Relaxed structures from a DFT study of P on Al's site in Al2O3 (R-3c)

They can include metastable forms and reference structures, such as a clean host or a free molecule. Learned potentials proposed many of the starting structures, and made any amorphous part.

A periodic cell (Al75O114P, charge +2), relaxed in HSE06:
190
Lattice="4.7529 10.9763 -4.3267 7.1293 -9.6043 -4.3267 -11.8822 -1.372 -4.3267" pbc="T T T"
O -0.736 -1.474 -11.915
O 1.644 0.1 -11.915
O -0.909 1.374 -11.915
Al 0 0 -11.053
Al -0.008 -2.745 -10.567
Al -2.373 1.38 -10.567
Al 2.382 1.365 -10.567
O -1.65 -5.383 -9.733
O -3.833 -4.127 -9.731
O 0.922 -4.113 -9.746
O -1.652 -2.857 -9.734
O 3.101 -2.853 -9.744
O -4.021 -1.259 -9.745
O 0.726 -1.26 -9.742
O 5.49 -1.256 -9.731
O -1.455 0.001 -9.742
O 3.3 -0.003 -9.734
O -4.023 1.258 -9.746
O 0.728 1.259 -9.742
O 5.487 1.263 -9.733
O -1.648 2.859 -9.734
O 3.101 2.855 -9.746
O -3.837 4.121 -9.733
O 0.92 4.112 -9.744
O -1.657 5.383 -9.731
Al -4.753 -5.483 -8.888
Al 0.002 -5.491 -8.896
Al -2.378 -1.372 -8.895
Al 2.377 -1.373 -8.895
Al 7.125 -1.374 -8.888
Al -4.756 2.744 -8.896
Al 0.001 2.745 -8.895
Al 4.754 2.747 -8.896
Al -2.372 6.858 -8.888
Al -4.793 -8.186 -8.356
Al -2.378 -4.12 -8.406
Al 2.379 -4.118 -8.417
Al 9.486 -0.058 -8.356
Al -4.756 -0.001 -8.417
Al 0 0 -8.415
Al 4.757 0.001 -8.406
Al -2.379 4.119 -8.406
Al 2.377 4.119 -8.417
Al -4.693 8.244 -8.356
O -0.925 -9.613 -7.572
O -3.126 -8.372 -7.61
O -0.732 -6.755 -7.574
O -5.498 -6.729 -7.559
O -3.304 -5.499 -7.577
O 1.456 -5.489 -7.576
O -5.482 -4.224 -7.57
O -0.729 -4.229 -7.569
O 4.027 -4.234 -7.572
O -3.102 -2.634 -7.566
O 1.651 -2.631 -7.574
O 6.399 -2.635 -7.57
O -5.68 -1.371 -7.572
O -0.919 -1.37 -7.566
O 3.832 -1.369 -7.566
O 8.576 -1.397 -7.559
O -3.104 -0.114 -7.574
O 1.646 -0.111 -7.566
O 6.414 -0.111 -7.577
O -5.482 1.484 -7.576
O -0.727 1.481 -7.566
O 4.027 1.483 -7.569
O 8.813 1.479 -7.61
O -3.298 2.746 -7.569
O 1.453 2.745 -7.574
O 6.215 2.744 -7.574
O -5.484 4.011 -7.574
O -0.731 4.004 -7.566
O 4.026 4.005 -7.575
O 8.787 4.006 -7.572
O -7.863 5.607 -7.572
O -3.11 5.61 -7.577
O 1.653 5.605 -7.572
O -5.688 6.893 -7.61
O -0.917 6.859 -7.569
O -3.078 8.126 -7.559
Al -2.379 -6.866 -6.737
Al 2.379 -6.858 -6.732
Al -7.145 -6.849 -6.716
Al 9.504 -2.764 -6.716
Al -4.756 -2.743 -6.732
Al 0.002 -2.75 -6.745
Al 4.754 -2.747 -6.732
Al -7.129 1.369 -6.732
Al -2.383 1.373 -6.745
Al 2.38 1.377 -6.745
Al 7.135 1.373 -6.737
Al -4.757 5.493 -6.737
Al 0.002 5.49 -6.732
Al 4.749 5.489 -6.732
Al -2.359 9.612 -6.716
Al 0.001 -5.494 -6.251
Al 4.751 -5.483 -6.25
Al -7.124 -1.373 -6.25
Al -2.387 -1.38 -6.258
Al 2.389 -1.378 -6.258
Al -4.759 2.746 -6.251
Al 4.757 2.748 -6.251
Al -0.001 2.757 -6.257
Al 2.373 6.857 -6.25
Al 2.378 -9.59 -6.247
Al -4.755 -5.479 -6.241
Al 7.123 -1.378 -6.241
Al -9.494 2.736 -6.247
Al -2.368 6.858 -6.24
Al 7.116 6.854 -6.247
O 3.133 -8.125 -5.411
O 0.932 -6.864 -5.411
O 5.7 -6.863 -5.407
O 7.861 -5.659 -5.391
O -1.647 -5.597 -5.409
O 3.112 -5.605 -5.406
O -8.832 -3.978 -5.391
O -4.022 -4 -5.406
O 0.734 -4.003 -5.409
O 5.486 -4.011 -5.406
O -6.216 -2.746 -5.406
O -1.443 -2.72 -5.377
O 3.3 -2.747 -5.407
O -8.794 -1.505 -5.407
O -4.029 -1.484 -5.407
O 0.736 -1.486 -5.4
O 5.475 -1.483 -5.406
O -6.41 0.107 -5.406
O -1.655 0.106 -5.4
O 3.077 0.11 -5.377
O -8.604 1.349 -5.411
O -3.834 1.366 -5.409
O 0.919 1.38 -5.4
O 5.671 1.372 -5.409
O -6.41 2.625 -5.411
O -1.634 2.61 -5.377
O 3.1 2.637 -5.409
O -4.024 4.225 -5.409
O 0.729 4.231 -5.407
O 5.478 4.239 -5.411
O -1.453 5.484 -5.406
O 3.298 5.498 -5.406
O 0.73 6.757 -5.406
O 5.47 6.776 -5.411
O 3.094 8.368 -5.407
O 0.97 9.638 -5.391
Al 0 0 -4.675
Al 4.769 -8.209 -4.558
Al -2.374 -4.117 -4.568
Al 2.388 -4.123 -4.57
Al -9.494 -0.025 -4.558
Al -4.764 -0.007 -4.57
Al 4.752 0.003 -4.568
Al -2.378 4.114 -4.568
Al 2.376 4.13 -4.57
Al 4.725 8.235 -4.558
Al 2.378 -6.86 -4.084
Al 0.025 -2.77 -4.103
Al -4.754 -2.747 -4.088
Al 4.756 -2.744 -4.088
Al -7.13 1.37 -4.084
Al -2.412 1.363 -4.103
Al 2.386 1.407 -4.103
Al -0.002 5.491 -4.088
Al 4.751 5.49 -4.084
O 1.648 -5.369 -3.245
O -0.918 -4.097 -3.238
O 3.823 -4.103 -3.234
O -3.099 -2.85 -3.244
O 1.643 -2.839 -3.238
O -5.465 -1.259 -3.234
O 4.017 -1.258 -3.244
O -0.691 -1.179 -3.184
O -3.281 -0.004 -3.238
O 1.366 -0.009 -3.184
O -0.676 1.188 -3.184
O -5.474 1.257 -3.245
O 4.007 1.254 -3.238
O -3.09 2.843 -3.238
O 1.637 2.843 -3.238
O -0.919 4.108 -3.244
O 3.826 4.112 -3.245
O 1.642 5.363 -3.234
Al -2.408 -1.388 -2.398
Al 2.406 -1.391 -2.398
Al 0.002 2.78 -2.398
P 0 0 -2.027
O 0.776 -1.24 -1.205
O -1.462 -0.051 -1.205
O 0.686 1.292 -1.205

A periodic cell (Al75O114P), relaxed in HSE06:
190
Lattice="4.7529 10.9763 -4.3267 7.1293 -9.6043 -4.3267 -11.8822 -1.372 -4.3267" pbc="T T T"
O -0.73 -1.486 -11.902
O 1.647 0.11 -11.885
O -0.932 1.37 -11.889
Al -0.007 -0.004 -11.045
Al -0.004 -2.745 -10.572
Al -2.382 1.371 -10.567
Al 2.376 1.372 -10.553
O -1.64 -5.371 -9.729
O -3.825 -4.13 -9.743
O 0.917 -4.117 -9.734
O -1.655 -2.856 -9.735
O 3.097 -2.865 -9.746
O -4.039 -1.266 -9.735
O 0.721 -1.267 -9.741
O 5.492 -1.263 -9.745
O -1.465 -0.009 -9.745
O 3.304 -0.003 -9.745
O -4.034 1.258 -9.731
O 0.72 1.256 -9.745
O 5.488 1.259 -9.741
O -1.654 2.866 -9.746
O 3.103 2.864 -9.745
O -3.832 4.118 -9.735
O 0.918 4.124 -9.741
O -1.649 5.38 -9.734
Al -4.755 -5.49 -8.889
Al 0.005 -5.477 -8.877
Al -2.383 -1.365 -8.899
Al 2.375 -1.368 -8.904
Al 7.126 -1.381 -8.899
Al -4.758 2.747 -8.898
Al 0.003 2.742 -8.904
Al 4.749 2.742 -8.904
Al -2.371 6.85 -8.877
Al -4.755 -8.235 -8.38
Al -2.379 -4.111 -8.412
Al 2.379 -4.116 -8.416
Al -4.778 0.002 -8.415
Al 0.009 0.01 -8.4
Al 4.739 0.003 -8.4
Al 9.502 -0.003 -8.412
Al -2.378 4.114 -8.416
Al 2.38 4.103 -8.4
Al -4.751 8.233 -8.38
O -0.92 -9.604 -7.558
O -3.106 -8.342 -7.558
O -5.483 -6.746 -7.568
O -0.725 -6.739 -7.563
O -3.3 -5.485 -7.575
O 1.457 -5.484 -7.569
O -5.485 -4.225 -7.572
O -0.73 -4.22 -7.569
O 4.032 -4.243 -7.578
O 6.419 -2.651 -7.578
O -3.118 -2.631 -7.576
O 1.642 -2.646 -7.572
O -5.723 -1.357 -7.571
O -0.929 -1.365 -7.567
O 3.853 -1.433 -7.641
O 8.59 -1.384 -7.576
O -3.13 -0.118 -7.578
O 1.66 -0.129 -7.599
O 6.399 -0.121 -7.567
O -5.502 1.485 -7.566
O -0.792 1.496 -7.641
O 4.033 1.503 -7.599
O 8.772 1.478 -7.569
O -3.315 2.746 -7.578
O 1.434 2.742 -7.599
O 6.222 2.746 -7.572
O -5.486 4.007 -7.569
O -0.737 4.017 -7.572
O 8.773 4.005 -7.57
O 4.067 4.054 -7.641
O -7.858 5.596 -7.572
O -3.103 5.596 -7.57
O 1.658 5.603 -7.567
O -5.676 6.857 -7.568
O -0.914 6.858 -7.569
O -3.098 8.113 -7.563
Al -7.129 -6.86 -6.728
Al -2.378 -6.852 -6.718
Al 2.375 -6.86 -6.728
Al 4.764 -2.757 -6.747
Al 9.509 -2.755 -6.734
Al -4.765 -2.742 -6.734
Al -0.004 -2.737 -6.729
Al -7.113 1.422 -6.672
Al -2.394 1.369 -6.747
Al 7.124 1.366 -6.729
Al -4.754 5.489 -6.728
Al 0.007 5.488 -6.729
Al 4.758 5.505 -6.747
Al -2.37 9.601 -6.718
Al 2.376 1.372 -6.601
Al 4.742 -5.487 -6.25
Al -2.394 -1.376 -6.26
Al 2.389 -1.394 -6.294
Al 7.141 -1.385 -6.26
Al -0.026 2.743 -6.294
Al -4.748 2.753 -6.25
Al 4.764 2.767 -6.294
Al 2.381 6.877 -6.26
Al 7.133 6.852 -6.25
Al 2.379 -9.606 -6.245
Al -4.753 -5.484 -6.245
Al 0.001 -5.484 -6.24
Al -7.118 -1.387 -6.212
Al -9.499 2.763 -6.212
Al -2.374 6.857 -6.24
O 3.238 0 -5.593
O 0.756 1.312 -5.593
O 3.133 2.805 -5.593
O 3.106 -8.122 -5.407
O 0.932 -6.861 -5.419
O 5.661 -6.862 -5.397
O -1.653 -5.588 -5.418
O 3.104 -5.601 -5.408
O 7.852 -5.605 -5.396
O -8.771 -4.013 -5.397
O -4.023 -3.999 -5.408
O 0.728 -3.996 -5.404
O 5.485 -4.019 -5.41
O -6.209 -2.755 -5.403
O 3.308 -2.765 -5.421
O -1.455 -2.729 -5.408
O -8.762 -1.495 -5.366
O -4.042 -1.483 -5.416
O 0.745 -1.472 -5.391
O 5.508 -1.521 -5.414
O -6.405 0.118 -5.396
O -1.696 0.106 -5.414
O -8.584 1.392 -5.366
O -3.848 1.375 -5.41
O 5.654 1.382 -5.391
O -6.398 2.644 -5.397
O -1.673 2.634 -5.421
O -4.027 4.228 -5.408
O 0.728 4.207 -5.391
O 5.493 4.248 -5.421
O -1.449 5.483 -5.404
O 3.315 5.531 -5.414
O 0.739 6.74 -5.408
O 5.49 6.761 -5.41
O 3.111 8.358 -5.416
O 0.923 9.6 -5.408
Al 4.74 -8.233 -4.551
Al -2.368 -4.114 -4.572
Al 2.38 -4.114 -4.571
Al -4.754 0.003 -4.562
Al -0.036 0.031 -4.644
Al 4.743 -0.046 -4.644
Al -2.378 4.111 -4.571
Al 2.42 4.131 -4.644
Al 4.754 8.232 -4.562
Al -9.507 0 -4.528
Al 2.374 -6.858 -4.089
Al 4.75 -2.752 -4.096
Al -4.749 -2.745 -4.085
Al 0.013 -2.724 -4.088
Al -7.132 1.375 -4.053
Al -2.383 1.378 -4.096
Al 0.01 5.466 -4.088
Al 4.76 5.491 -4.096
P 2.376 1.372 -3.801
O 1.658 -5.362 -3.251
O -0.915 -4.091 -3.251
O 3.835 -4.113 -3.242
O -3.097 -2.845 -3.249
O 1.659 -2.838 -3.239
O -5.478 -1.261 -3.249
O -0.692 -1.226 -3.245
O 4.017 -1.246 -3.249
O -3.294 0.002 -3.246
O -5.478 1.261 -3.241
O -0.712 1.26 -3.249
O -3.104 2.851 -3.242
O -0.912 4.098 -3.239
O 3.823 4.103 -3.249
O 1.659 5.328 -3.245
O 1.528 0.071 -3.103
O 3.926 1.289 -3.103
O 1.673 2.757 -3.103
Al -2.37 -1.363 -2.407
Al 2.41 -1.412 -2.345
Al -0.052 2.734 -2.345
Al -0.02 -0.003 -1.885
O 0.927 -1.373 -1.069
O -1.659 -0.106 -1.076
O 0.709 1.476 -1.039

A periodic cell (Al75O114P, charge -1, net moment 1 μB), relaxed in HSE06:
190
Lattice="4.7529 10.9763 -4.3267 7.1293 -9.6043 -4.3267 -11.8822 -1.372 -4.3267" pbc="T T T"
O -0.744 -1.5 -11.907
O 1.67 0.106 -11.907
O -0.926 1.394 -11.907
Al 0 0 -11.089
Al 0.007 -2.746 -10.564
Al -2.381 1.367 -10.564
Al 2.375 1.379 -10.564
O -1.65 -5.375 -9.734
O -3.83 -4.101 -9.733
O 0.919 -4.121 -9.727
O -1.646 -2.856 -9.738
O 3.105 -2.858 -9.733
O -4.028 -1.26 -9.733
O 0.73 -1.258 -9.746
O 5.468 -1.266 -9.734
O -1.454 -0.003 -9.746
O 3.297 0.002 -9.738
O -4.029 1.265 -9.728
O 0.724 1.261 -9.746
O 5.481 1.258 -9.735
O -1.65 2.854 -9.738
O 3.11 2.857 -9.727
O -3.83 4.117 -9.735
O 0.923 4.119 -9.732
O -1.638 5.369 -9.734
Al -4.756 -5.461 -8.897
Al -0.002 -5.487 -8.892
Al -2.378 -1.371 -8.89
Al 2.377 -1.374 -8.89
Al 7.108 -1.388 -8.897
Al -4.75 2.745 -8.892
Al 0.002 2.745 -8.89
Al 4.753 2.742 -8.892
Al -2.353 6.85 -8.897
Al -4.73 -8.18 -8.411
Al -2.373 -4.111 -8.408
Al 2.375 -4.116 -8.408
Al -4.752 0.002 -8.408
Al 0 0 -8.422
Al 4.747 0.001 -8.409
Al 9.451 -0.008 -8.41
Al -2.374 4.111 -8.409
Al 2.378 4.115 -8.408
Al -4.721 8.189 -8.41
O -0.905 -9.595 -7.567
O -5.482 -6.734 -7.565
O -0.723 -6.745 -7.569
O -3.293 -5.478 -7.563
O 1.456 -5.489 -7.569
O -5.478 -4.222 -7.573
O -0.721 -4.229 -7.581
O 4.021 -4.223 -7.572
O -3.106 -2.629 -7.58
O 1.647 -2.634 -7.58
O 6.396 -2.633 -7.573
O -5.668 -1.371 -7.572
O -0.923 -1.371 -7.589
O 3.83 -1.376 -7.581
O 8.574 -1.381 -7.566
O -3.105 -0.109 -7.58
O 1.649 -0.113 -7.589
O 6.392 -0.112 -7.564
O -5.482 1.483 -7.569
O -0.726 1.485 -7.589
O 4.024 1.49 -7.581
O -3.302 2.74 -7.581
O 1.458 2.744 -7.579
O 6.203 2.746 -7.569
O -5.48 3.998 -7.569
O -0.723 4.005 -7.581
O 4.026 4.006 -7.569
O 8.762 4.014 -7.566
O -7.857 5.581 -7.566
O -3.099 5.592 -7.564
O 1.647 5.594 -7.572
O -0.918 6.855 -7.573
O -3.092 8.115 -7.566
O -3.087 -8.328 -7.538
O 8.757 1.491 -7.54
O -5.669 6.837 -7.539
Al -7.13 -6.856 -6.724
Al 2.377 -6.858 -6.73
Al -2.368 -6.85 -6.718
Al -4.745 -2.738 -6.729
Al 0 -2.734 -6.731
Al 4.744 -2.74 -6.729
Al 9.503 -2.747 -6.723
Al -7.128 1.371 -6.729
Al -2.368 1.367 -6.731
Al 2.368 1.367 -6.731
Al 7.117 1.374 -6.718
Al -4.748 5.476 -6.718
Al 0.001 5.479 -6.729
Al 4.751 5.487 -6.729
Al -2.372 9.603 -6.724
Al -4.747 -5.487 -6.25
Al 0.001 -5.483 -6.252
Al 4.759 -5.489 -6.256
Al -7.134 -1.377 -6.256
Al 7.126 -1.367 -6.251
Al -4.749 2.741 -6.252
Al 4.749 2.742 -6.252
Al -2.379 6.855 -6.251
Al 2.374 6.865 -6.256
Al 2.384 -9.615 -6.248
Al -2.358 -1.362 -6.238
Al 2.359 -1.361 -6.238
Al -9.519 2.743 -6.247
Al -0.001 2.723 -6.238
Al 7.135 6.872 -6.248
O -1.469 -2.786 -5.461
O 3.147 0.121 -5.462
O -1.678 2.665 -5.462
O 3.077 -8.108 -5.401
O 0.912 -6.856 -5.405
O 5.676 -6.865 -5.407
O -1.648 -5.604 -5.409
O 3.105 -5.597 -5.408
O 7.85 -5.537 -5.408
O -8.724 -4.027 -5.408
O -4.029 -4.007 -5.409
O 0.732 -4.016 -5.413
O 5.474 -3.999 -5.407
O -6.201 -2.742 -5.407
O 3.296 -2.738 -5.409
O -8.785 -1.483 -5.407
O -4.02 -1.486 -5.409
O 0.719 -1.496 -5.424
O 5.484 -1.485 -5.409
O -6.399 0.109 -5.407
O -1.655 0.125 -5.424
O -8.558 1.391 -5.4
O -3.843 1.374 -5.413
O 0.936 1.37 -5.424
O 5.678 1.375 -5.409
O -6.392 2.638 -5.405
O 3.112 2.641 -5.413
O -4.029 4.23 -5.409
O 0.723 4.224 -5.409
O 5.481 4.217 -5.405
O -1.456 5.492 -5.409
O 3.294 5.487 -5.408
O 0.726 6.741 -5.408
O 5.483 6.716 -5.4
O 3.107 8.347 -5.407
O 0.875 9.569 -5.409
Al -2.378 -4.117 -4.572
Al 2.376 -4.111 -4.566
Al -4.749 -0.002 -4.566
Al 4.754 0 -4.572
Al -2.377 4.118 -4.572
Al 2.372 4.113 -4.566
Al 4.704 -8.187 -4.537
Al -9.443 0.022 -4.538
Al 4.739 8.165 -4.537
Al 0 0 -4.387
Al 2.355 -6.85 -4.087
Al -4.752 -2.744 -4.086
Al -0.007 -2.75 -4.111
Al 4.752 -2.743 -4.086
Al -7.11 1.386 -4.087
Al -2.378 1.38 -4.111
Al 2.384 1.369 -4.111
Al 0 5.487 -4.086
Al 4.755 5.463 -4.086
O -0.814 -1.347 -3.37
O 1.573 -0.031 -3.371
O -0.76 1.378 -3.37
O -0.924 -4.132 -3.252
O 1.655 -2.874 -3.254
O -3.316 0.003 -3.253
O 4.04 1.266 -3.252
O -3.116 2.866 -3.252
O 1.661 2.87 -3.254
O 1.647 -5.379 -3.241
O 3.837 -4.121 -3.249
O -3.115 -2.87 -3.246
O -5.487 -1.263 -3.249
O 4.042 -1.263 -3.246
O -5.481 1.263 -3.241
O -0.927 4.132 -3.246
O 3.835 4.115 -3.241
O 1.65 5.384 -3.249
Al -2.347 -1.366 -2.454
Al 2.354 -1.349 -2.453
Al -0.008 2.713 -2.452
P -0.002 -0.003 -1.29
O 1.027 -1.567 -1.054
O -1.867 -0.112 -1.054
O 0.842 1.682 -1.054

A periodic cell (Al75O114P, charge -1, net moment 1 μB), relaxed in HSE06:
190
Lattice="4.7529 10.9763 -4.3267 7.1293 -9.6043 -4.3267 -11.8822 -1.372 -4.3267" pbc="T T T"
O -0.747 -1.497 -11.911
O 1.682 0.104 -11.899
O -0.925 1.386 -11.908
Al -0.002 -0.003 -11.089
Al 0.001 -2.744 -10.566
Al -2.388 1.363 -10.567
Al 2.374 1.376 -10.556
O -1.651 -5.378 -9.735
O -3.832 -4.115 -9.735
O 0.918 -4.118 -9.732
O -1.65 -2.857 -9.738
O 3.102 -2.858 -9.736
O -4.032 -1.263 -9.724
O 0.729 -1.259 -9.747
O 5.455 -1.273 -9.726
O -1.454 -0.004 -9.743
O 3.295 0.002 -9.734
O -4.033 1.268 -9.72
O 0.723 1.261 -9.745
O 5.478 1.258 -9.73
O -1.652 2.852 -9.739
O 3.108 2.857 -9.728
O -3.83 4.12 -9.735
O 0.923 4.115 -9.736
O -1.637 5.367 -9.736
Al -4.75 -5.482 -8.898
Al -0.001 -5.484 -8.892
Al -2.379 -1.372 -8.889
Al 2.375 -1.375 -8.889
Al 7.094 -1.402 -8.891
Al -4.752 2.749 -8.89
Al 0 2.744 -8.89
Al 4.752 2.743 -8.891
Al -2.347 6.85 -8.898
Al -4.735 -8.202 -8.406
Al -2.374 -4.114 -8.41
Al 2.375 -4.117 -8.409
Al -4.75 0.005 -8.405
Al -0.002 0 -8.422
Al 4.745 0.001 -8.403
Al 9.427 0.005 -8.423
Al -2.374 4.111 -8.409
Al 2.376 4.117 -8.408
Al -4.697 8.198 -8.399
O -0.893 -9.591 -7.559
O -5.48 -6.744 -7.569
O -0.723 -6.744 -7.569
O -3.292 -5.488 -7.57
O 1.456 -5.488 -7.569
O -5.473 -4.229 -7.572
O -0.721 -4.229 -7.581
O 4.022 -4.225 -7.572
O -3.105 -2.632 -7.581
O 1.647 -2.635 -7.58
O 6.393 -2.641 -7.571
O -5.663 -1.371 -7.569
O -0.922 -1.372 -7.588
O 3.827 -1.378 -7.576
O 8.569 -1.383 -7.563
O -3.103 -0.109 -7.577
O 1.649 -0.114 -7.588
O 6.381 -0.117 -7.55
O -5.481 1.488 -7.569
O -0.726 1.485 -7.587
O 4.021 1.492 -7.578
O -3.302 2.743 -7.58
O 1.457 2.744 -7.579
O 6.198 2.749 -7.563
O -5.48 4.005 -7.571
O -0.723 4.005 -7.582
O 4.023 4.009 -7.567
O 8.765 4.012 -7.571
O -7.857 5.588 -7.566
O -3.099 5.594 -7.567
O 1.648 5.595 -7.571
O -5.669 6.849 -7.553
O -0.914 6.854 -7.572
O -3.081 8.115 -7.561
O -3.085 -8.337 -7.548
O 8.742 1.491 -7.516
Al -7.13 -6.861 -6.726
Al -2.367 -6.854 -6.719
Al 2.374 -6.859 -6.725
Al -4.74 -2.743 -6.727
Al 0.001 -2.733 -6.73
Al 4.744 -2.745 -6.729
Al 9.501 -2.747 -6.726
Al -7.123 1.373 -6.73
Al -2.368 1.368 -6.729
Al 2.367 1.367 -6.731
Al 7.108 1.372 -6.711
Al -4.751 5.482 -6.722
Al 0.004 5.478 -6.729
Al 4.749 5.494 -6.73
Al -2.364 9.604 -6.715
Al -4.745 -5.489 -6.251
Al -0.001 -5.481 -6.25
Al 4.761 -5.498 -6.255
Al -7.114 -1.372 -6.255
Al -9.511 2.739 -6.25
Al -4.747 2.744 -6.252
Al 4.748 2.749 -6.251
Al 2.373 6.876 -6.256
Al 2.39 -9.622 -6.239
Al -2.357 -1.362 -6.236
Al 2.362 -1.362 -6.238
Al 7.127 -1.37 -6.248
Al 0 2.721 -6.237
Al -2.378 6.852 -6.25
Al 7.137 6.874 -6.248
O -1.466 -2.785 -5.463
O 3.149 0.12 -5.457
O -1.678 2.666 -5.461
O 3.055 -8.096 -5.397
O 5.695 -6.885 -5.412
O 0.905 -6.848 -5.402
O -1.65 -5.603 -5.41
O 3.109 -5.595 -5.406
O 7.855 -5.586 -5.407
O -8.728 -4.019 -5.407
O -4.024 -4.01 -5.41
O 0.734 -4.013 -5.411
O 5.48 -4.01 -5.407
O -6.194 -2.745 -5.409
O 3.3 -2.741 -5.408
O -8.75 -1.481 -5.399
O -4.018 -1.487 -5.41
O 0.724 -1.494 -5.422
O 5.487 -1.492 -5.406
O -6.391 0.115 -5.408
O -1.653 0.126 -5.425
O -8.551 1.39 -5.399
O -3.842 1.377 -5.414
O 0.94 1.368 -5.423
O 5.675 1.379 -5.404
O -6.39 2.643 -5.406
O 3.113 2.643 -5.411
O -4.03 4.232 -5.409
O 0.725 4.22 -5.408
O 5.48 4.23 -5.406
O -1.456 5.489 -5.41
O 3.295 5.494 -5.406
O 0.725 6.732 -5.404
O 5.483 6.745 -5.402
O 3.111 8.353 -5.409
O 0.824 9.535 -5.409
Al 4.694 -8.21 -4.551
Al -2.375 -4.114 -4.57
Al 2.379 -4.111 -4.565
Al -4.744 -0.002 -4.563
Al 4.759 -0.002 -4.572
Al -2.378 4.116 -4.572
Al 2.375 4.116 -4.568
Al -9.401 0.017 -4.522
Al 4.733 8.193 -4.535
Al 0.001 -0.001 -4.387
Al 2.354 -6.85 -4.085
Al -4.745 -2.741 -4.08
Al -0.005 -2.746 -4.109
Al 4.761 -2.748 -4.088
Al -7.097 1.393 -4.085
Al -2.378 1.378 -4.109
Al 2.391 1.369 -4.111
Al 0.001 5.482 -4.088
Al 4.754 5.476 -4.087
O -0.807 -1.343 -3.371
O 1.578 -0.028 -3.358
O -0.754 1.378 -3.377
O -0.922 -4.129 -3.254
O -5.491 -1.262 -3.253
O -3.324 0.003 -3.264
O 4.045 1.266 -3.251
O 1.664 2.864 -3.25
O 1.648 -5.373 -3.239
O 3.84 -4.119 -3.247
O -3.109 -2.863 -3.244
O 1.658 -2.865 -3.246
O 4.055 -1.264 -3.248
O -5.48 1.266 -3.239
O -3.114 2.864 -3.248
O -0.926 4.13 -3.245
O 3.837 4.118 -3.242
O 1.649 5.378 -3.245
Al 2.384 -1.347 -2.459
Al -0.01 2.711 -2.465
Al -2.333 -1.342 -2.44
P 0.07 0.015 -1.281
O -2.002 -0.121 -1.055
O 0.884 1.589 -1.066
O 1.051 -1.475 -1.049
